Relaxed structures from a DFT study of an adlayer of atomic P on Ni/Si-terminated NiSi(111)

They can include metastable forms and reference structures, such as a clean host or a free molecule. Learned potentials proposed many of the starting structures, and made any amorphous part.

A slab (Ni42P16Si48), relaxed in rev-vdW-DF2 with the first 51 atoms held:
106
Lattice="12.2077 0 0 -3.6401 9.4845 0 0 0 25" pbc="T T F"
Si 10.925 0.632 6
Si 5.643 3.794 6
Si 0.36 6.955 6
Ni 10.224 2.833 6.214
Ni 4.942 5.995 6.214
Ni -0.341 9.156 6.214
Si 5.426 0.475 6.349
Si 0.144 3.637 6.349
Si 7.069 6.798 6.349
Si 1.746 1.488 6.425
Si 8.671 4.65 6.425
Si 3.389 7.811 6.425
Ni 3.874 2.291 6.56
Ni -1.409 5.453 6.56
Ni 5.516 8.614 6.56
Si 8.455 1.331 6.774
Si 3.172 4.492 6.774
Si -2.11 7.654 6.774
Ni 6.365 2.25 7.511
Ni 1.083 5.412 7.511
Ni 8.008 8.573 7.511
Ni -0.119 1.743 7.78
Ni 6.806 4.905 7.78
Ni 1.523 8.066 7.78
Si 9.998 2.662 8.517
Si 4.716 5.824 8.517
Si -0.567 8.985 8.517
Ni 2.372 1.702 8.731
Ni 9.297 4.863 8.731
Ni 4.015 8.025 8.731
Si 6.102 0.357 8.942
Si 4.499 2.505 8.866
Si 0.82 3.518 8.942
Si -0.783 5.667 8.866
Si 7.745 6.68 8.942
Si 6.142 8.828 8.866
Ni 8.229 1.16 9.077
Ni 2.947 4.321 9.077
Ni -2.336 7.483 9.077
Si 0.603 0.2 9.291
Si 7.528 3.361 9.291
Si 2.246 6.522 9.291
Ni 10.721 1.119 10.028
Ni 5.438 4.28 10.028
Ni 0.156 7.441 10.028
Ni 4.236 0.612 10.296
Ni -1.046 3.773 10.296
Ni 5.879 6.934 10.296
Si 2.147 1.531 11.033
Si 9.072 4.692 11.033
Si 3.789 7.854 11.033
Ni 1.44 3.723 11.207
Ni 6.69 0.572 11.3
Ni 8.338 6.89 11.324
Si 8.838 1.363 11.368
Si 5.16 2.415 11.402
Si 3.588 4.562 11.375
Si -0.092 5.561 11.442
Si -1.716 7.676 11.38
Si 6.817 8.717 11.497
Ni 0.395 0.027 11.602
Ni 7.311 3.19 11.635
Ni 2.034 6.326 11.581
Si -0.321 2.231 11.741
Si 6.56 5.387 11.769
Si 1.283 8.506 11.815
Ni 9.733 3.124 12.638
Ni -0.774 9.452 12.578
Ni 3.275 2.677 12.742
Ni 4.405 6.306 12.691
Ni -1.956 5.77 12.781
Ni 4.937 8.963 12.856
Si 1.277 3.632 13.527
Si 6.306 0.284 13.56
Ni 5.66 2.491 13.672
Si 8.258 6.642 13.741
Ni 0.548 5.771 13.77
Ni 7.512 8.876 13.784
Si 1.087 0.335 13.879
Si 9.55 1.265 13.982
Ni -0.543 2.005 13.954
Si 7.891 3.346 13.985
Ni 6.258 5.051 13.969
Si 2.642 6.76 14.005
Si -1.127 7.537 13.977
Si 4.109 4.315 14.134
Si 5.81 7.319 14.225
Ni 0.994 8.369 14.195
Si 3.948 1.15 14.318
Si -1.174 4.228 14.264
P 7.935 0.098 15.14
P 1.423 2.119 15.26
P -2.967 8.139 15.334
P 6.86 2.035 15.525
P 8.098 5.076 15.459
P 10.72 0.645 15.864
P 0.889 5.372 15.945
P 3.035 4.471 16.254
P 6.005 4.892 16.257
P 3.321 6.681 16.32
P -0.16 8.083 16.319
P 1.768 8.989 16.357
P 3.565 0.915 16.536
P 5.503 7.078 16.487
P -0.913 4.179 16.556
P -0.113 2.08 16.911

A slab (Ni42P18Si48), relaxed in rev-vdW-DF2 with the first 51 atoms held:
108
Lattice="12.2077 0 0 -3.6401 9.4845 0 0 0 25" pbc="T T F"
Si 10.925 0.632 6
Si 5.643 3.794 6
Si 0.36 6.955 6
Ni 10.224 2.833 6.214
Ni 4.942 5.995 6.214
Ni -0.341 9.156 6.214
Si 5.426 0.475 6.349
Si 0.144 3.637 6.349
Si 7.069 6.798 6.349
Si 1.746 1.488 6.425
Si 8.671 4.65 6.425
Si 3.389 7.811 6.425
Ni 3.874 2.291 6.56
Ni -1.409 5.453 6.56
Ni 5.516 8.614 6.56
Si 8.455 1.331 6.774
Si 3.172 4.492 6.774
Si -2.11 7.654 6.774
Ni 6.365 2.25 7.511
Ni 1.083 5.412 7.511
Ni 8.008 8.573 7.511
Ni -0.119 1.743 7.78
Ni 6.806 4.905 7.78
Ni 1.523 8.066 7.78
Si 9.998 2.662 8.517
Si 4.716 5.824 8.517
Si -0.567 8.985 8.517
Ni 2.372 1.702 8.731
Ni 9.297 4.863 8.731
Ni 4.015 8.025 8.731
Si 6.102 0.357 8.942
Si 4.499 2.505 8.866
Si 0.82 3.518 8.942
Si -0.783 5.667 8.866
Si 7.745 6.68 8.942
Si 6.142 8.828 8.866
Ni 8.229 1.16 9.077
Ni 2.947 4.321 9.077
Ni -2.336 7.483 9.077
Si 0.603 0.2 9.291
Si 7.528 3.361 9.291
Si 2.246 6.522 9.291
Ni 10.721 1.119 10.028
Ni 5.438 4.28 10.028
Ni 0.156 7.441 10.028
Ni 4.236 0.612 10.296
Ni -1.046 3.773 10.296
Ni 5.879 6.934 10.296
Si 2.147 1.531 11.033
Si 9.072 4.692 11.033
Si 3.789 7.854 11.033
Ni 6.709 0.568 11.172
Ni 1.426 3.729 11.172
Ni 8.351 6.891 11.172
Si 8.851 1.38 11.366
Si 3.568 4.542 11.366
Si -1.714 7.703 11.366
Si 5.168 2.392 11.497
Si -0.115 5.554 11.497
Si 6.81 8.715 11.497
Ni 0.373 0.005 11.623
Ni 7.299 3.167 11.623
Ni 2.016 6.328 11.623
Si -0.348 2.228 11.813
Si 6.577 5.39 11.813
Si 1.294 8.552 11.813
Ni 9.707 3.144 12.618
Ni 4.424 6.306 12.618
Ni -0.858 9.467 12.619
Ni 3.298 2.709 12.807
Ni -1.986 5.87 12.807
Ni 4.94 9.032 12.807
Si 6.489 0.368 13.419
Si 1.206 3.53 13.418
Si 8.13 6.691 13.418
Si 0.994 0.292 14.017
Si 9.539 1.204 14.038
Ni 5.71 2.539 13.967
Si 7.919 3.454 14.016
Si 4.256 4.366 14.037
Ni 0.428 5.699 13.968
Si 2.637 6.615 14.017
Si -1.027 7.527 14.036
Ni 7.352 8.861 13.968
Ni -0.526 2.051 14.138
Ni 6.398 5.212 14.138
Ni 1.116 8.373 14.139
Si 3.831 1.093 14.3
Si -1.451 4.254 14.299
Si 5.474 7.417 14.299
P 1.235 2.374 15.636
P 8.159 5.537 15.635
P 2.876 8.7 15.638
P 6.646 1.468 15.671
P 1.364 4.628 15.673
P 8.286 7.79 15.674
P 8.652 2.17 15.934
P 3.369 5.331 15.935
P -1.915 8.49 15.934
P 5.062 2.712 16.434
P -0.222 5.875 16.429
P 6.705 9.036 16.439
P -0.712 2.188 16.521
P 6.212 5.352 16.52
P 0.928 8.512 16.521
P 3.564 1.059 16.557
P 10.49 4.219 16.556
P 5.207 7.382 16.556
